Relaxed point defects in Bi3InSn2Se8 (C2/m)

Each is one defect in a periodic cell, named by the atoms that it adds and removes. Nearby atoms may have rearranged, and its site needn't be the most stable one. Unless it was free, the lattice is the bulk crystal's, which may come from another functional.

One interstitial Sn atom (Bi15In5Se40Sn11, charge +3, atomic moments summing to 0.7 μB), loosely relaxed in r2SCAN+rVV10:
71
Lattice="-6.8178 10.3075 -0.0442 -6.8178 -10.3075 -0.0442 -6.3898 0 14.0432" pbc="T T T"
Se -5.035 -4.144 0.824
Se -5.037 0.01 0.824
Se -11.806 2.04 0.767
Se -4.993 4.132 0.809
Se -11.849 -2.069 0.874
Bi -3.093 -2.059 1.641
Bi -9.7 -4.112 1.76
Bi -9.698 -0.01 1.765
Bi -3.016 2.098 1.926
Bi -9.834 4.084 1.875
Se -8.009 -6.207 2.593
Se -7.966 -2.074 2.557
Se -1.272 -0.042 2.605
Se -8.005 2.062 2.588
Se -8.094 6.202 2.565
Se -10.818 -4.241 4.432
Se -10.811 0.121 4.434
Se -4.189 -2.063 4.491
Se -4.298 2.091 4.513
Se -11.116 4.101 4.467
Sn -8.209 8.225 4.659
Sn -12.188 -2.059 4.848
Sn -6.166 -4.136 5.02
Sn -6.154 0.017 5.007
Sn -12.991 2.062 4.978
Sn -6.191 4.133 5.031
Se -8.09 -6.242 6.507
Se -8.135 -2.068 6.538
Se -15.113 -0.058 6.516
Se -8.094 2.109 6.513
Se -8.253 6.204 6.553
In -10.085 -8.195 6.985
In -10.077 4.075 6.982
In -9.903 -4.155 7.053
In -9.906 0.03 7.052
In -10.31 8.271 7.342
Se -11.76 -2.058 7.435
Se -11.839 -6.116 7.471
Se -11.842 1.997 7.469
Se -11.929 6.127 7.508
Se -5.147 0.076 7.554
Sn -13.874 -4.124 9.021
Sn -13.873 -0.025 9.011
Sn -13.877 4.062 9.03
Sn -7.089 -2.068 9.082
Sn -7.064 2.107 9.083
Se -15.785 2.007 9.431
Se -8.972 4.16 9.476
Se -8.922 -4.171 9.554
Se -15.767 -2.076 9.585
Se -8.924 0.03 9.553
Se -12.041 -2.051 11.219
Se -12.067 2.083 11.246
Se -12.07 -6.188 11.253
Se -5.238 0 11.33
Se -12.064 6.205 11.29
Bi -10.33 -4.147 12.027
Bi -10.329 0.021 12.028
Bi -17.114 2.066 11.98
Bi -10.3 4.118 12.024
Bi -17.126 -2.064 12.07
Se -15.063 -4.134 13.018
Se -15.065 0.016 13.018
Se -8.268 -2.055 13.059
Se -8.291 2.054 13.144
Se -15.11 4.14 13.097
Bi -13.245 -6.23 13.938
Bi -13.223 -2.062 13.908
Bi -13.245 2.106 13.93
Bi -13.209 6.194 13.927
Bi -6.393 -0.009 13.97

One interstitial In atom (Bi15In6Se40Sn10, charge +3), loosely relaxed in r2SCAN+rVV10:
71
Lattice="-6.8178 10.3075 -0.0442 -6.8178 -10.3075 -0.0442 -6.3898 0 14.0432" pbc="T T T"
Se -11.792 2.048 0.791
Se -4.981 4.125 0.844
Se -5.02 -4.138 0.852
Se -11.828 -2.066 0.884
Se -5.022 0.004 0.852
Bi -3.061 -2.058 1.677
Bi -9.696 -4.11 1.786
Bi -9.692 -0.01 1.787
Bi -9.822 4.103 1.906
Bi -3.001 2.078 1.96
Se -8.01 -6.212 2.622
Se -7.959 -2.072 2.584
Se -8.006 2.068 2.62
Se -8.062 6.218 2.622
Se -8.056 10.245 2.616
Se -10.853 -4.2 4.443
Se -10.852 0.082 4.445
Se -4.084 -2.057 4.522
Se -4.279 2.107 4.532
Se -11.109 4.081 4.483
In -8.197 8.211 4.692
Sn -12.26 -2.06 4.879
Sn -6.136 -4.148 5.026
Sn -6.132 0.046 5.014
Sn -13.005 2.057 5.013
Sn -6.204 4.145 5.066
Se -8.067 -6.211 6.512
Se -15.11 -0.052 6.527
Se -8.075 2.085 6.519
Se -8.121 -2.066 6.554
Se -8.23 6.17 6.554
In -10.065 -8.185 6.996
In -10.058 4.076 6.988
In -9.908 -4.137 7.066
In -9.911 0.014 7.06
In -10.33 8.295 7.328
Se -11.819 -6.114 7.493
Se -11.77 -2.057 7.45
Se -11.827 2 7.49
Se -11.912 6.133 7.525
Se -5.146 0.095 7.574
Sn -13.9 -4.133 9.032
Sn -13.899 -0.013 9.023
Sn -13.866 4.071 9.041
Sn -7.092 -2.067 9.103
Sn -7.067 2.104 9.102
Se -15.79 2.025 9.443
Se -8.987 4.151 9.492
Se -8.924 -4.17 9.57
Se -15.793 -2.078 9.573
Se -8.931 0.03 9.567
Se -12.035 -2.05 11.243
Se -12.067 -6.189 11.28
Se -12.067 2.086 11.277
Se -12.059 6.198 11.324
Se -5.234 0.008 11.362
Bi -10.328 -4.146 12.047
Bi -10.329 0.021 12.046
Bi -17.109 2.073 12.011
Bi -17.12 -2.063 12.079
Bi -10.294 4.111 12.06
Se -15.053 -4.133 13.04
Se -15.054 0.016 13.041
Se -8.256 -2.054 13.091
Se -15.098 4.142 13.134
Se -8.279 2.054 13.177
Bi -13.213 -2.063 13.94
Bi -13.237 -6.226 13.964
Bi -6.381 -0.006 14.001
Bi -13.237 2.106 13.961
Bi -13.196 6.193 13.962

One interstitial In atom (Bi15In6Se40Sn10, charge +1), loosely relaxed in r2SCAN+rVV10:
71
Lattice="-6.8178 10.3075 -0.0442 -6.8178 -10.3075 -0.0442 -6.3898 0 14.0432" pbc="T T T"
Bi -6.812 2.041 -0.011
Bi -6.81 6.196 -0.007
Se -11.779 -2.057 0.766
Se -4.965 -0.02 0.815
Se -11.829 2.056 0.839
Se -4.959 4.113 0.828
Se -5.008 -4.132 0.876
Bi -9.748 0.002 1.837
Bi -9.759 -4.123 1.853
Bi -2.928 -2.067 1.878
Bi -2.939 2.054 1.896
Bi -9.77 4.117 1.905
Se -7.99 -6.199 2.553
Se -8.002 -2.071 2.615
Se -14.816 -0.018 2.567
Se -7.998 2.031 2.649
Se -8.002 6.187 2.65
Se -11.093 -4.087 4.387
Se -4.119 -1.989 4.448
Se -10.967 -0.063 4.397
Se -4.262 2.039 4.43
Se -10.979 4.14 4.467
Sn -12.8 1.993 4.745
Sn -5.974 -4.024 4.788
Sn -12.947 -2.051 4.906
Sn -6.096 0.001 4.944
Sn -6.116 4.126 4.899
Se -8.393 -6.181 5.972
Se -14.92 0.094 6.431
Se -8.129 -2.158 6.468
Se -8.075 2.008 6.483
Se -8.086 6.214 6.478
In -10.011 -8.203 6.936
In -10.024 -4.165 6.926
In -9.869 -0.106 6.906
In -9.831 4.109 6.92
In -9.853 8.355 6.927
Se -11.758 2.033 7.323
Se -11.78 6.231 7.331
Se -11.879 -6.18 7.407
Se -11.839 -2.034 7.422
Se -4.993 -0.022 7.464
In -13.404 4.132 7.805
Sn -13.821 0.004 8.95
Sn -13.838 -4.132 8.966
Sn -7.025 -2.095 8.983
Sn -7.054 2.043 9.035
Se -15.729 -2.049 9.436
Se -9.017 -4.13 9.525
Se -8.941 -0.033 9.473
Se -15.835 2.044 9.486
Se -8.951 4.12 9.48
Sn -14.186 4.1 10.398
Se -12.035 -6.173 11.247
Se -12.057 -2.031 11.277
Se -5.241 -0.015 11.316
Se -12.026 2.06 11.288
Se -12.031 6.202 11.288
Bi -10.348 -4.086 12.044
Bi -17.066 -2.048 11.979
Bi -10.246 -0.021 12.023
Bi -17.174 2.02 12.001
Bi -10.266 4.121 12.039
Se -15.059 -4.116 13.047
Se -15.042 0.018 13.041
Se -8.217 -2.074 13.083
Se -8.238 2.058 13.083
Se -15.141 4.128 13.243
Bi -13.223 -6.187 13.954
Bi -13.223 -2.062 13.982
Bi -6.405 -0.005 14.02

One interstitial In atom (Bi15In6Se40Sn10, charge +2, atomic moments summing to 0.7 μB), loosely relaxed in r2SCAN+rVV10:
71
Lattice="-6.8178 10.3075 -0.0442 -6.8178 -10.3075 -0.0442 -6.3898 0 14.0432" pbc="T T T"
Se -5.033 -4.151 0.842
Se -5.036 0.018 0.842
Se -11.807 2.039 0.811
Se -11.836 -2.069 0.894
Se -4.995 4.135 0.855
Bi -3.092 -2.059 1.688
Bi -9.696 -4.119 1.808
Bi -9.694 -0.004 1.811
Bi -3.006 2.099 1.945
Bi -9.824 4.085 1.891
Se -7.993 -6.212 2.616
Se -7.96 -2.075 2.583
Se -1.28 -0.046 2.633
Se -7.991 2.067 2.613
Se -8.104 6.209 2.592
Se -10.803 -4.246 4.468
Se -4.181 -2.06 4.516
Se -10.796 0.13 4.469
Se -4.286 2.095 4.524
Se -11.099 4.1 4.478
In -8.209 8.228 4.663
Sn -12.226 -2.058 4.844
Sn -6.153 -4.131 5.02
Sn -6.145 0.018 5.004
Sn -12.977 2.06 5.007
Sn -6.182 4.148 5.067
Se -8.086 -6.248 6.54
Se -15.096 -0.036 6.528
Se -8.091 2.119 6.548
Se -8.122 -2.068 6.558
Se -8.238 6.184 6.568
In -10.057 -8.206 6.998
In -10.051 4.094 6.995
In -9.901 -4.147 7.076
In -9.902 0.026 7.076
In -10.297 8.279 7.311
Se -11.752 -2.055 7.449
Se -11.822 -6.131 7.5
Se -11.827 2.016 7.495
Se -11.93 6.131 7.515
Se -5.148 0.08 7.56
Sn -13.89 -4.123 9.03
Sn -13.889 -0.025 9.02
Sn -7.063 -2.066 9.09
Sn -7.058 2.109 9.112
Sn -13.868 4.06 9.054
Se -15.789 2.015 9.473
Se -8.979 4.154 9.518
Se -8.909 -4.163 9.575
Se -15.778 -2.075 9.586
Se -8.914 0.024 9.575
Se -12.046 -2.051 11.235
Se -12.058 -6.185 11.277
Se -12.059 2.082 11.273
Se -12.053 6.21 11.315
Se -5.226 -0.004 11.353
Bi -10.32 -4.142 12.048
Bi -17.106 2.067 12.006
Bi -17.117 -2.063 12.085
Bi -10.323 0.018 12.05
Bi -10.293 4.116 12.053
Se -15.059 -4.137 13.052
Se -8.265 -2.053 13.093
Se -15.06 0.02 13.051
Se -8.285 2.05 13.145
Se -15.105 4.144 13.1
Bi -13.22 -2.063 13.922
Bi -13.239 -6.236 13.961
Bi -6.391 -0.005 14.009
Bi -13.24 2.113 13.957
Bi -13.21 6.192 13.968

Se in place of one Bi atom (Bi14In5Se41Sn10, charge +1), loosely relaxed in r2SCAN+rVV10:
70
Lattice="-6.8178 10.3075 -0.0442 -6.8178 -10.3075 -0.0442 -6.3898 0 14.0432" pbc="T T T"
Bi -13.615 -0.002 -0.083
Bi -6.789 -6.226 -0.012
Bi -6.782 6.225 0.003
Se -11.766 -2.053 0.827
Se -4.969 -0.008 0.844
Se -11.766 2.044 0.809
Se -4.958 -4.144 0.879
Se -4.959 4.13 0.88
Bi -9.822 -4.124 1.836
Bi -9.832 4.126 1.829
Bi -2.925 -2.051 1.927
Bi -2.93 2.053 1.93
Se -9.561 -0.003 2.247
Se -8.017 -6.184 2.641
Se -14.809 -0.011 2.604
Se -8.021 6.153 2.644
Se -8.076 -1.945 2.723
Se -8.102 1.882 2.714
Se -10.955 0.01 4.306
Se -11.072 -4.152 4.422
Se -11.077 4.175 4.42
Se -4.227 -2.025 4.479
Se -4.227 2.051 4.479
Sn -6.12 -4.056 4.934
Sn -12.977 -2.143 4.897
Sn -12.982 2.171 4.898
Sn -6.12 4.091 4.949
Sn -6.124 0.013 5.02
Se -14.99 -0.002 6.442
Se -8.145 -6.213 6.453
Se -8.148 -2.075 6.506
Se -8.153 2.074 6.509
Se -8.153 6.213 6.459
In -10.009 -8.26 6.972
In -10.024 -4.117 6.964
In -9.947 0.003 6.952
In -10.027 4.13 6.963
In -10.015 8.272 6.975
Se -11.857 -6.181 7.416
Se -11.826 -2.013 7.378
Se -11.831 2.031 7.377
Se -11.869 6.2 7.408
Se -5.045 0.01 7.528
Sn -13.911 -4.108 8.944
Sn -13.893 4.099 8.935
Sn -7.078 -2.071 9.035
Sn -13.914 -0.003 8.958
Sn -7.087 2.06 9.041
Se -8.974 -4.161 9.49
Se -15.8 -2.068 9.459
Se -8.98 -0.007 9.512
Se -15.79 2.064 9.455
Se -8.986 4.148 9.493
Se -12.018 -6.183 11.314
Se -12.043 -2.053 11.333
Se -12.046 2.07 11.334
Se -12.019 6.206 11.321
Se -5.208 0.008 11.36
Bi -17.087 -2.058 12.033
Bi -17.085 2.056 12.028
Bi -10.261 -4.144 12.058
Bi -10.246 -0.004 12.081
Bi -10.263 4.143 12.066
Se -15.054 -4.12 13.099
Se -8.224 -2.05 13.138
Se -8.226 2.056 13.135
Se -15.054 4.128 13.106
Se -15.091 0.003 13.251
Bi -13.232 -2.028 13.948
Bi -13.234 2.025 13.94

Se in place of one Sn atom (Bi15In5Se41Sn9, charge +2), loosely relaxed in r2SCAN+rVV10:
70
Lattice="-6.8178 10.3075 -0.0442 -6.8178 -10.3075 -0.0442 -6.3898 0 14.0432" pbc="T T T"
Bi -6.792 -2.064 -0.023
Bi -0.035 -0.002 0.018
Bi -6.79 2.059 -0.025
Se -11.75 -2.069 0.771
Se -11.75 2.061 0.773
Se -4.952 -4.135 0.865
Se -4.954 -0.006 0.894
Se -4.953 4.12 0.863
Bi -9.711 -4.132 1.896
Bi -2.922 -2.064 1.939
Bi -9.692 -0.002 1.917
Bi -2.92 2.063 1.935
Bi -9.709 4.13 1.895
Se -7.957 -6.204 2.645
Se -7.955 6.182 2.646
Se -7.967 -2.084 2.677
Se -14.822 -0.011 2.678
Se -7.964 2.06 2.672
Se -11.012 -4.134 4.471
Se -4.255 -2.063 4.486
Se -11.002 0.003 4.459
Se -4.255 2.073 4.48
Se -11.015 4.14 4.468
Sn -12.866 -2.085 4.893
Sn -12.873 2.087 4.888
Sn -6.145 -4.134 4.957
Sn -6.132 0.004 4.991
Sn -6.139 4.139 4.958
Se -14.976 0.001 6.282
Se -8.183 -6.218 6.473
Se -8.189 -2.068 6.539
Se -8.194 2.057 6.543
Se -8.191 6.213 6.475
In -10.131 -8.128 6.963
In -9.979 -4.127 6.996
In -10.022 -0.004 7.009
In -9.981 4.126 6.989
In -10.13 8.131 6.967
Se -11.905 -6.118 7.481
Se -11.915 -2.024 7.467
Se -4.982 0.003 7.504
Se -11.921 2.019 7.46
Se -11.907 6.123 7.476
Se -14.214 0.004 8.495
Sn -13.807 -4.067 8.895
Sn -13.799 4.059 8.896
Sn -7.132 -2.095 9.076
Sn -7.138 2.082 9.079
Se -15.684 -1.875 9.373
Se -15.696 1.877 9.367
Se -8.959 -4.219 9.518
Se -9 -0.011 9.534
Se -8.968 4.199 9.514
Se -11.996 -6.201 11.306
Se -12.043 -2.048 11.309
Se -12.047 2.06 11.302
Se -11.997 6.218 11.302
Se -5.233 0.009 11.414
Bi -10.281 -4.117 12.062
Bi -17.109 -2.041 12.126
Bi -10.292 -0.002 12.073
Bi -17.109 2.032 12.128
Bi -10.285 4.109 12.057
Se -15.045 -4.109 13.104
Se -15.037 0.002 13.117
Se -15.041 4.115 13.107
Se -8.227 -2.055 13.16
Se -8.226 2.064 13.156
Bi -13.211 -6.168 13.991
Bi -13.211 6.164 13.994

Se in place of one Sn atom (Bi15In5Se41Sn9, charge +1, atomic moments summing to 0.7 μB), loosely relaxed in r2SCAN+rVV10:
70
Lattice="-6.8178 10.3075 -0.0442 -6.8178 -10.3075 -0.0442 -6.3898 0 14.0432" pbc="T T T"
Bi -6.804 6.159 -0.022
Bi -6.823 10.275 -0.009
Se -4.936 -4.139 0.837
Se -11.781 -2.088 0.844
Se -11.773 2.051 0.819
Se -4.942 4.101 0.848
Se -4.938 -0.018 0.853
Bi -9.732 -4.13 1.881
Bi -9.705 -0.02 1.896
Bi -2.903 2.052 1.904
Bi -9.715 4.118 1.886
Bi -2.914 -2.069 1.956
Se -7.963 -6.206 2.629
Se -7.961 -2.089 2.643
Se -7.963 2.039 2.639
Se -14.811 -0.014 2.669
Se -7.974 6.164 2.669
Se -11.037 -4.113 4.438
Se -4.319 2.077 4.394
Se -11.022 4.137 4.425
Se -4.255 -2.05 4.487
Se -10.955 0.015 4.456
Sn -6.156 -4.12 4.921
Sn -6.193 4.166 4.944
Sn -12.831 -2.048 4.964
Sn -6.199 -0.001 5.006
Sn -12.838 2.082 4.955
Se -8.185 -6.176 6.431
Se -8.104 -2.063 6.5
Se -8.096 2.048 6.506
Se -8.182 6.19 6.501
Se -15.004 0.054 6.605
In -10.155 -8.103 6.822
In -10.014 -4.061 6.992
In -9.967 -0.004 7.011
In -9.974 4.086 6.97
In -10.11 8.18 6.963
Se -11.903 -6.112 7.428
Se -11.912 6.112 7.419
Se -11.808 -2.03 7.49
Se -4.999 0.036 7.498
Se -11.785 2.082 7.467
Sn -13.752 4.16 8.833
Se -14.631 0.228 8.935
Sn -13.889 -4.131 8.972
Sn -7.049 -2.079 9.027
Sn -7.04 2.054 9.045
Se -15.874 2.211 9.391
Se -8.91 -4.171 9.496
Se -15.954 -2.296 9.452
Se -8.918 -0.016 9.521
Se -8.938 4.1 9.51
Se -11.975 -6.203 11.302
Se -12.015 -2.059 11.287
Se -12.023 2.049 11.277
Se -12.037 6.167 11.329
Se -5.209 -0.001 11.404
Bi -10.245 -4.123 12.048
Bi -10.264 4.088 12.048
Bi -17.107 -2.093 12.058
Bi -10.263 -0.013 12.051
Bi -17.109 2.028 12.161
Se -15.032 -4.12 13.085
Se -15.025 -0.015 13.067
Se -8.2 2.05 13.132
Se -15.025 4.104 13.083
Se -8.217 -2.068 13.168
Bi -13.205 -6.173 13.986
Bi -13.168 -2.074 13.983
Bi -13.178 2.041 13.98

Bi in place of one Se atom (Bi16In5Se39Sn10, charge -1), loosely relaxed in r2SCAN+rVV10:
70
Lattice="-6.8178 10.3075 -0.0442 -6.8178 -10.3075 -0.0442 -6.3898 0 14.0432" pbc="T T T"
Bi -0.083 0 0.119
Se -5.044 -4.181 0.819
Se -11.812 -2.059 0.767
Se -5.012 -0.007 0.839
Se -11.811 2.051 0.767
Se -5.036 4.166 0.821
Bi -9.77 -4.118 1.856
Bi -2.917 -2.057 1.946
Bi -9.784 0 1.881
Bi -2.92 2.056 1.935
Bi -9.77 4.124 1.858
Se -8.013 -6.174 2.611
Se -8.023 -2.07 2.629
Se -8.025 2.053 2.629
Se -8.003 6.148 2.613
Bi -14.627 -0.009 2.929
Se -11.008 -4.136 4.455
Se -4.23 -2.063 4.502
Se -11.022 0.007 4.479
Se -4.228 2.079 4.497
Se -11.009 4.153 4.454
Sn -6.116 -4.107 4.977
Sn -12.883 -2.115 5.006
Sn -6.114 0.009 4.974
Sn -12.885 2.126 5.008
Sn -6.114 4.12 4.977
Se -8.14 -6.197 6.494
Se -8.14 -2.07 6.501
Se -14.967 -0.001 6.475
Se -8.138 2.066 6.502
Se -8.139 6.194 6.494
In -10.005 -8.245 6.976
In -9.98 -4.13 6.994
In -9.965 0.002 6.981
In -9.979 4.133 6.991
In -10.005 8.248 6.978
Se -11.843 -6.178 7.45
Se -11.845 6.188 7.45
Se -11.809 -2.06 7.505
Se -5.041 0.006 7.488
Se -11.808 2.07 7.507
Sn -13.886 -4.124 8.985
Sn -7.057 -2.067 9.031
Sn -13.903 -0.004 9.002
Sn -7.059 2.057 9.034
Sn -13.883 4.116 8.982
Se -15.782 -2.077 9.45
Se -15.78 2.069 9.448
Se -8.959 -4.132 9.519
Se -8.955 -0.006 9.516
Se -8.961 4.122 9.518
Se -5.194 0.015 11.248
Se -12.055 -6.186 11.266
Se -12.061 -2.052 11.301
Se -12.059 2.074 11.303
Se -12.054 6.213 11.265
Bi -17.147 -2.025 11.987
Bi -17.146 2.029 11.985
Bi -10.296 -4.123 12.071
Bi -10.272 0.001 12.072
Bi -10.295 4.123 12.071
Se -15.094 -4.116 13.073
Se -8.296 -2.052 13.095
Se -15.082 0.008 13.099
Se -8.296 2.059 13.082
Se -15.092 4.131 13.074
Bi -13.241 -6.184 13.949
Bi -13.242 6.187 13.947
Bi -13.22 -2.062 13.976
Bi -13.216 2.064 13.979

Sn in place of one Se atom (Bi15In5Se39Sn11, charge -2), relaxed in r2SCAN+rVV10:
70
Lattice="-6.8178 10.3075 -0.0442 -6.8178 -10.3075 -0.0442 -6.3898 0 14.0432" pbc="T T T"
Bi -13.749 0 0.182
Se -5.034 -4.162 0.818
Se -11.807 -2.07 0.768
Se -5.019 -0.008 0.839
Se -11.803 2.065 0.77
Se -5.024 4.145 0.824
Bi -9.771 -4.131 1.859
Bi -9.793 0 1.865
Bi -9.769 4.139 1.859
Bi -2.842 -1.993 1.969
Bi -2.845 1.992 1.954
Se -7.997 -6.181 2.602
Se -8.032 -2.07 2.628
Se -8.036 2.053 2.628
Se -7.982 6.156 2.604
Sn -14.595 -0.007 3.004
Se -11.022 -4.118 4.447
Se -11.026 4.136 4.443
Se -4.22 -2.071 4.504
Se -11.024 0.007 4.482
Se -4.218 2.088 4.497
Sn -6.111 -4.109 4.966
Sn -12.926 -2.072 4.973
Sn -6.094 0.01 4.97
Sn -12.93 2.08 4.974
Sn -6.108 4.122 4.965
Se -8.15 -6.19 6.483
Se -8.145 -2.064 6.499
Se -14.959 0.001 6.474
Se -8.143 2.06 6.5
Se -8.151 6.186 6.484
In -10.009 -8.238 6.975
In -9.99 -4.118 6.987
In -9.978 0.002 6.984
In -9.992 4.12 6.982
In -10.008 8.243 6.976
Se -11.85 -6.17 7.444
Se -11.852 6.181 7.444
Se -11.824 -2.053 7.5
Se -5.038 0.007 7.489
Se -11.823 2.062 7.503
Sn -13.896 -4.125 8.974
Sn -7.065 -2.071 9.036
Sn -13.896 -0.005 8.997
Sn -7.066 2.062 9.039
Sn -13.892 4.118 8.971
Se -15.786 -2.077 9.443
Se -15.782 2.07 9.442
Se -8.968 -4.13 9.514
Se -8.958 -0.005 9.515
Se -8.971 4.121 9.512
Se -5.21 0.015 11.249
Se -12.053 -6.184 11.26
Se -12.054 -2.043 11.309
Se -12.052 2.064 11.311
Se -12.051 6.211 11.258
Bi -17.179 -2.015 11.988
Bi -17.178 2.02 11.987
Bi -10.279 -4.108 12.095
Bi -10.247 0 12.093
Bi -10.277 4.104 12.095
Se -8.277 2.066 13.039
Se -15.1 -4.116 13.066
Se -8.277 -2.061 13.058
Se -15.09 0.007 13.104
Se -15.098 4.129 13.066
Bi -13.234 -6.171 13.941
Bi -13.233 6.171 13.94
Bi -13.215 -2.06 13.975
Bi -13.21 2.061 13.98

Sn in place of one Se atom (Bi15In5Se39Sn11, charge -1, atomic moments summing to 0.6 μB), relaxed in r2SCAN+rVV10:
70
Lattice="-6.8178 10.3075 -0.0442 -6.8178 -10.3075 -0.0442 -6.3898 0 14.0432" pbc="T T T"
Bi -0.104 -0.003 0.083
Se -5.041 -4.156 0.817
Se -11.834 -2.072 0.779
Se -5.025 -0.006 0.831
Se -11.834 2.062 0.781
Se -5.032 4.138 0.819
Bi -9.773 -4.129 1.848
Bi -9.771 4.134 1.847
Bi -9.79 0 1.877
Bi -2.851 -2.019 1.964
Bi -2.86 2.018 1.963
Se -8.002 -6.166 2.616
Se -8.033 -2.072 2.621
Se -8.036 2.053 2.62
Se -7.989 6.14 2.609
Sn -14.536 -0.009 3.019
Se -11.001 -4.137 4.445
Se -10.998 4.156 4.443
Se -4.211 -2.045 4.505
Se -11.003 0.008 4.483
Se -4.212 2.066 4.504
Sn -6.101 -4.099 4.963
Sn -12.876 -2.107 4.968
Sn -6.103 0.01 4.994
Sn -12.876 2.119 4.967
Sn -6.106 4.116 4.966
Se -15.003 0.002 6.395
Se -8.148 -6.202 6.494
Se -8.137 -2.074 6.499
Se -8.135 2.071 6.503
Se -8.143 6.201 6.492
In -10.019 -8.237 6.986
In -9.979 -4.128 6.989
In -9.962 0.002 6.985
In -9.977 4.131 6.987
In -10.018 8.244 6.983
Se -11.85 -6.167 7.448
Se -11.85 6.178 7.445
Se -11.812 -2.055 7.494
Se -5.044 0.007 7.524
Se -11.811 2.065 7.495
Sn -13.88 -0.003 8.929
Sn -13.896 -4.118 8.983
Sn -7.061 -2.075 9.028
Sn -7.062 2.065 9.034
Sn -13.894 4.111 8.981
Se -8.965 -4.135 9.516
Se -15.792 -2.047 9.453
Se -8.947 -0.006 9.514
Se -15.79 2.039 9.456
Se -8.966 4.126 9.515
Se -12.055 -6.18 11.269
Se -12.073 -2.037 11.292
Se -12.068 2.057 11.292
Se -12.05 6.205 11.261
Se -5.288 0.014 11.383
Bi -17.142 -2.053 12.006
Bi -17.142 2.056 12.01
Bi -10.304 -4.112 12.068
Bi -10.274 0 12.072
Bi -10.3 4.109 12.069
Se -15.119 -4.114 13.055
Se -8.287 -2.053 13.105
Se -15.105 0.007 13.098
Se -8.292 2.06 13.091
Se -15.118 4.127 13.053
Bi -13.235 -6.159 13.97
Bi -13.218 -2.055 13.973
Bi -13.215 2.056 13.974
Bi -13.228 6.158 13.962

Sn in place of one Bi atom (Bi14In5Se40Sn11, charge +1), loosely relaxed in r2SCAN+rVV10:
70
Lattice="-6.8178 10.3075 -0.0442 -6.8178 -10.3075 -0.0442 -6.3898 0 14.0432" pbc="T T T"
Bi -6.8 -6.193 -0.029
Bi -6.808 -2.061 -0.028
Bi -6.807 2.063 -0.024
Bi -6.802 6.2 -0.024
Se -11.74 -2.011 0.842
Se -11.746 2.009 0.828
Se -4.969 -4.122 0.855
Se -4.959 -0.006 0.853
Se -4.968 4.118 0.857
Bi -9.757 -4.113 1.904
Bi -2.923 -2.069 1.946
Sn -9.763 -0.008 1.892
Bi -2.921 2.069 1.945
Bi -9.763 4.113 1.902
Se -8.073 -1.993 2.643
Se -14.804 -0.01 2.604
Se -8.083 1.976 2.638
Se -7.988 -6.179 2.66
Se -7.991 6.159 2.659
Se -11.047 0.014 4.345
Se -11.075 -4.127 4.449
Se -4.225 -2.068 4.497
Se -4.226 2.079 4.495
Se -11.067 4.146 4.455
Sn -12.952 -2.057 4.897
Sn -12.952 2.082 4.908
Sn -6.136 -4.096 4.986
Sn -6.108 0.003 4.983
Sn -6.141 4.106 4.976
Se -14.986 -0.005 6.434
Se -8.165 -6.187 6.486
Se -8.16 -2.072 6.485
Se -8.157 2.067 6.487
Se -8.163 6.18 6.488
In -9.988 -0.001 6.923
In -10.012 -8.25 6.98
In -10.016 -4.123 6.975
In -10.01 4.124 6.981
In -10.011 8.249 6.983
Se -11.875 -6.185 7.446
Se -11.853 -2.026 7.418
Se -11.852 2.035 7.426
Se -5.036 0.004 7.506
Se -11.869 6.193 7.456
Sn -13.877 -4.129 8.944
Sn -13.88 -0.003 8.931
Sn -13.88 4.116 8.945
Sn -7.087 -2.057 9.011
Sn -7.083 2.047 9.014
Se -8.964 -4.156 9.495
Se -15.765 -2.067 9.468
Se -8.994 -0.003 9.48
Se -15.768 2.055 9.465
Se -8.957 4.143 9.501
Se -12.029 -6.169 11.315
Se -12.04 -2.044 11.311
Se -5.2 0.011 11.346
Se -12.045 2.065 11.317
Se -12.03 6.195 11.323
Bi -17.079 -2.059 12.023
Bi -10.266 0.002 12.048
Bi -17.085 2.064 12.018
Bi -10.271 -4.117 12.062
Bi -10.276 4.123 12.063
Se -15.048 -4.128 13.112
Se -15.04 4.143 13.117
Se -8.232 -2.053 13.151
Se -15.129 0.007 13.228
Se -8.229 2.067 13.15
Bi -6.392 0.001 14.035

Sn in place of one In atom (Bi15In4Se40Sn11, charge -1), relaxed in r2SCAN+rVV10:
70
Lattice="-6.8178 10.3075 -0.0442 -6.8178 -10.3075 -0.0442 -6.3898 0 14.0432" pbc="T T T"
Bi -6.815 -6.192 -0.045
Se -11.794 -2.063 0.813
Se -4.968 -0.014 0.836
Se -4.966 4.123 0.835
Se -4.981 -4.131 0.864
Se -11.812 2.054 0.869
Bi -9.762 -4.125 1.918
Bi -9.775 -0.001 1.91
Bi -2.969 2.059 1.929
Bi -9.773 4.123 1.904
Bi -2.942 -2.061 1.962
Se -8.006 -6.196 2.645
Se -7.998 -2.069 2.646
Se -14.82 -0.013 2.595
Se -8.01 2.051 2.642
Se -7.996 6.166 2.65
Se -11.044 -4.117 4.442
Se -4.328 2.057 4.354
Se -4.222 -2.06 4.48
Se -11.07 0.014 4.456
Se -11.069 4.122 4.454
Sn -6.139 -0.04 4.946
Sn -6.193 -4.158 5.042
Sn -13.013 -2.022 4.992
Sn -12.968 2.069 4.965
Sn -6.136 4.166 4.951
Se -14.891 -0.131 6.442
Se -8.056 -6.053 6.492
Se -8.197 -2.069 6.479
Se -8.166 2.056 6.482
Se -8.177 6.183 6.478
Sn -10.012 -8.248 6.973
In -10.015 -4.109 6.979
In -10.016 0.01 6.974
In -10.008 4.11 6.972
In -10.01 8.232 6.971
Se -11.947 -6.055 7.462
Se -11.848 -2.06 7.472
Se -5.148 -0.131 7.503
Se -11.858 2.064 7.469
Se -11.825 6.191 7.472
Sn -13.831 -4.16 8.913
Sn -7.011 -2.024 8.953
Sn -13.885 -0.044 8.997
Sn -7.062 2.055 8.988
Sn -13.884 4.158 9.005
Se -8.981 -4.126 9.512
Se -15.797 -2.068 9.461
Se -8.957 0.002 9.494
Se -8.957 4.111 9.493
Se -15.698 2.063 9.591
Se -12.02 -6.173 11.308
Se -12.027 -2.044 11.3
Se -5.2 0.01 11.346
Se -12.015 2.072 11.309
Se -12.024 6.192 11.303
Bi -10.263 -4.125 12.031
Bi -17.077 -2.06 11.986
Bi -10.251 0 12.043
Bi -17.053 2.062 12.019
Bi -10.249 4.123 12.043
Se -15.046 -4.123 13.09
Se -8.226 -2.054 13.129
Se -15.057 0 13.116
Se -8.21 2.066 13.077
Se -15.054 4.135 13.113
Bi -13.208 -2.077 13.996
Bi -6.389 0.005 14.035
Bi -13.206 2.061 13.997
Bi -13.206 6.199 13.996
